Relaxed structures from a DFT study of a free-standing (101) film of 8 cation layers cut from polar orthorhombic (Pca21) ZrO2; polar axis c, with 3 × (O replaced by 2 F) on each face per 37 Å² cell

They can include metastable forms, forms that only their symmetry keeps from distorting, and reference structures, such as a clean host or a free molecule. Many lattices were held, and may come from another functional. Learned potentials proposed many of the starting structures, and made any amorphous part.

A film (12 F, 26 O and 16 Zr atoms), relaxed in r2SCAN+rVV10:
54
Lattice="5.0622 0 0 0 7.3253 0 0 0 30.6" pbc="T T F"
F 1.275 4.013 7.011
F 1.276 0.259 7.115
F 4.251 0.977 8.916
F 4.234 3.464 8.924
Zr 1.137 4.268 8.871
O 2.436 5.804 8.917
Zr 1.205 0.136 8.99
F 1.909 2.176 8.994
O 0.028 5.894 9.518
Zr 3.526 2.234 10.591
O 2.214 3.923 10.671
O 2.515 0.224 10.791
Zr 3.525 5.623 10.821
F 0.364 1.347 10.902
O 4.667 3.849 11.411
O 4.712 6.495 12.337
O 2.692 2.122 12.455
Zr 1.303 0.308 12.667
Zr 1.27 3.725 12.71
O 2.324 5.601 12.668
O 0.312 1.997 13.353
O 2.472 0.284 14.319
O 0.257 4.512 14.309
Zr 3.727 5.746 14.307
O 2.673 3.694 14.53
Zr 3.771 1.9 14.637
O 4.951 7.324 14.898
O 2.73 5.799 16.114
O 4.927 2.482 16.201
Zr 1.38 3.84 16.229
Zr 1.333 0.017 16.378
O 2.488 1.751 16.432
O 0.3 5.462 16.859
O 2.661 3.857 17.791
O 0.107 0.487 17.95
Zr 3.749 2.004 18.229
Zr 3.794 5.488 18.181
O 2.608 7.236 18.314
O 5.003 3.606 18.657
Zr 1.228 0.106 19.833
O 2.314 2.115 19.774
O 4.871 5.934 19.913
O 2.388 5.226 20.079
O 4.847 1.545 20.28
Zr 1.024 3.742 20.335
F 4.009 3.667 21.222
O 2.393 0.035 21.54
Zr 3.489 1.702 21.848
Zr 3.671 5.718 21.774
F 1.639 2.71 22.097
F 0.642 5.019 22.065
F 4.737 0.047 22.405
F 3.099 5.041 23.432
F 3.966 2.253 23.589

A film (12 F, 26 O and 16 Zr atoms), relaxed in r2SCAN+rVV10:
54
Lattice="5.0622 0 0 0 7.3253 0 0 0 30.7" pbc="T T F"
F 1.53 4.039 6.98
F 1.441 0.07 7.157
Zr 1.38 4.065 8.858
Zr 1.387 0.236 9.031
F 4.448 0.816 8.98
O 2.107 2.138 9.103
F 4.472 3.445 9.066
O 2.516 5.748 9.092
F 0.147 5.825 9.685
Zr 3.514 2.205 10.714
O 2.219 3.921 10.833
O 2.561 0.203 10.926
F 0.367 1.35 11.045
Zr 3.51 5.584 11.017
O 4.639 3.868 11.596
O 4.738 6.488 12.46
O 2.686 2.105 12.588
Zr 1.312 0.317 12.788
Zr 1.257 3.713 12.838
O 2.336 5.6 12.794
O 0.316 1.994 13.506
O 0.278 4.531 14.449
O 2.461 0.267 14.454
Zr 3.73 5.737 14.458
O 2.681 3.693 14.659
Zr 3.758 1.889 14.773
O 4.931 7.324 15.051
O 4.903 2.497 16.337
O 2.726 5.787 16.254
Zr 1.374 3.834 16.355
Zr 1.327 0.005 16.516
O 2.47 1.749 16.56
O 0.294 5.456 17.001
O 2.643 3.85 17.929
O 0.105 0.494 18.082
Zr 3.782 5.477 18.319
Zr 3.737 2.001 18.362
O 2.603 7.234 18.446
O 4.983 3.605 18.801
O 2.304 2.112 19.909
Zr 1.219 0.105 19.966
O 4.861 5.936 20.047
O 2.38 5.224 20.211
O 4.837 1.541 20.415
Zr 1.015 3.738 20.47
F 3.999 3.665 21.359
O 2.383 0.033 21.674
Zr 3.662 5.717 21.907
Zr 3.48 1.7 21.982
F 1.629 2.707 22.232
F 0.635 5.018 22.196
F 4.726 0.045 22.542
F 3.09 5.04 23.564
F 3.963 2.255 23.72

A film (12 F, 26 O and 16 Zr atoms), relaxed in r2SCAN+rVV10:
54
Lattice="5.0622 0 0 0 7.3253 0 0 0 31" pbc="T T F"
F 1.281 4.023 7.005
F 1.294 0.249 7.123
F 4.276 0.98 8.938
Zr 1.163 4.275 8.868
O 2.461 5.806 8.926
Zr 1.222 0.141 9
F 1.934 2.181 8.986
F 4.263 3.47 8.956
O 0.054 5.895 9.539
Zr 3.533 2.239 10.611
O 2.214 3.919 10.683
O 2.52 0.235 10.791
Zr 3.539 5.627 10.836
F 0.387 1.397 10.927
O 4.652 3.869 11.46
O 4.708 6.538 12.349
O 2.705 2.107 12.474
Zr 1.318 0.315 12.675
Zr 1.28 3.732 12.727
O 2.325 5.619 12.662
O 0.331 2.01 13.406
O 0.289 4.561 14.318
Zr 3.722 5.751 14.322
O 2.449 0.269 14.351
O 2.685 3.702 14.498
Zr 3.76 1.894 14.648
O 4.904 0.021 14.963
O 2.718 5.723 16.117
O 4.792 2.619 16.25
Zr 1.393 3.84 16.213
O 2.377 1.815 16.409
Zr 1.317 7.288 16.43
O 0.289 5.416 16.901
O 0.058 0.488 17.902
O 2.458 3.927 17.98
Zr 3.663 1.98 18.164
Zr 3.81 5.502 18.233
O 2.58 7.23 18.255
O 4.808 3.539 18.885
O 2.08 2.003 19.595
O 4.938 5.917 19.884
Zr 1.335 0.072 19.952
F 4.503 1.263 20.084
O 2.409 5.513 20.068
Zr 1.307 3.801 20.2
O 3.149 3.607 21.536
O 2.598 0.183 21.583
F 0.674 2.414 21.796
Zr 3.709 5.648 21.782
F 0.575 4.791 21.98
Zr 3.743 1.781 22.123
F 5.054 7.313 22.138
F 3.285 5.6 23.623
F 3.638 1.844 23.995

A film (12 F, 26 O and 16 Zr atoms), relaxed in r2SCAN+rVV10:
54
Lattice="5.0622 0 0 0 7.3253 0 0 0 30.6" pbc="T T F"
F 1.107 4.228 6.993
F 1.278 0.223 7.161
F 4.208 1.005 8.701
F 2.536 5.818 8.813
F 1.989 2.259 8.851
Zr 1.029 4.213 8.879
Zr 1.081 0.316 9.04
O 4.286 3.665 9.336
O 0.189 5.977 9.667
Zr 3.611 2.15 10.529
O 2.561 0.167 10.659
O 2.123 3.99 10.724
O 0.37 1.415 10.825
Zr 3.551 5.617 10.804
F 4.563 3.942 11.807
O 4.718 6.499 12.325
O 2.804 2.078 12.431
Zr 1.307 0.353 12.548
O 2.373 5.646 12.627
Zr 1.457 3.71 12.792
O 0.414 2.034 13.393
O 2.464 0.279 14.273
O 0.375 4.588 14.327
Zr 3.779 5.775 14.279
O 2.77 3.715 14.477
Zr 3.813 1.85 14.62
O 4.945 0.026 14.921
O 2.806 5.829 16.095
O 4.959 2.503 16.195
Zr 1.405 3.865 16.199
Zr 1.393 0.013 16.35
O 2.525 1.756 16.38
O 0.39 5.479 16.893
O 2.762 3.863 17.678
O 0.12 0.477 17.932
Zr 3.789 2.041 18.181
Zr 3.829 5.514 18.196
O 2.636 7.291 18.293
O 5.034 3.65 18.671
Zr 1.199 0.127 19.779
O 2.394 2.193 19.753
O 2.452 5.19 19.879
O 4.887 5.932 20.042
O 4.904 1.609 20.255
Zr 1.09 3.727 20.33
F 4.223 3.747 21.426
O 2.356 0.102 21.473
Zr 3.545 1.713 21.832
Zr 3.442 5.733 21.774
F 1.669 2.613 22.092
F 1.432 5.002 22.057
F 4.695 7.318 22.321
F 3.965 2.173 23.607
F 3.614 5.194 23.57

A film (12 F, 26 O and 16 Zr atoms), relaxed in r2SCAN+rVV10:
54
Lattice="5.0622 0 0 0 7.3253 0 0 0 30.5" pbc="T T F"
F 1.261 0.224 7.001
F 1.252 4.093 7.031
F 4.161 0.954 8.707
F 4.078 3.439 8.651
F 2.415 5.821 8.713
Zr 1.088 0.223 8.868
Zr 0.977 4.103 8.892
O 1.672 2.155 9.191
O 0.013 5.877 9.425
Zr 3.396 2.218 10.373
O 2.283 4.154 10.59
O 2.447 0.098 10.722
Zr 3.622 5.682 10.826
F 5.059 0.878 10.892
O 4.807 3.683 11.024
O 2.583 2.226 12.248
O 4.978 6.03 12.328
Zr 1.19 3.814 12.545
Zr 1.318 0.288 12.633
O 2.451 5.581 12.728
O 0.266 1.972 13.124
O 2.724 0.406 14.111
O 0.031 4.172 14.279
Zr 3.806 5.755 14.305
Zr 3.836 2.106 14.482
O 2.544 3.699 14.506
O 0.188 7.225 14.595
O 0.051 2.21 16.113
O 2.755 5.954 16.056
Zr 1.334 3.814 16.198
Zr 1.334 0.124 16.266
O 2.612 1.731 16.344
O 0.266 5.482 16.61
O 2.862 3.88 17.524
O 0.053 0.331 17.89
Zr 3.812 2.028 18.081
Zr 3.834 5.588 18.057
O 2.604 7.316 18.274
O 0.132 3.619 18.422
Zr 1.189 0.104 19.733
O 2.453 2.231 19.663
O 2.499 5.171 19.765
O 4.936 5.855 19.93
O 4.944 1.648 20.125
Zr 1.115 3.734 20.192
F 4.274 3.744 21.331
O 2.406 0.1 21.378
Zr 3.57 1.726 21.708
Zr 3.484 5.723 21.654
F 1.486 5.005 21.947
F 1.695 2.616 21.976
F 4.776 7.324 22.118
F 3.979 2.134 23.499
F 3.676 5.225 23.46
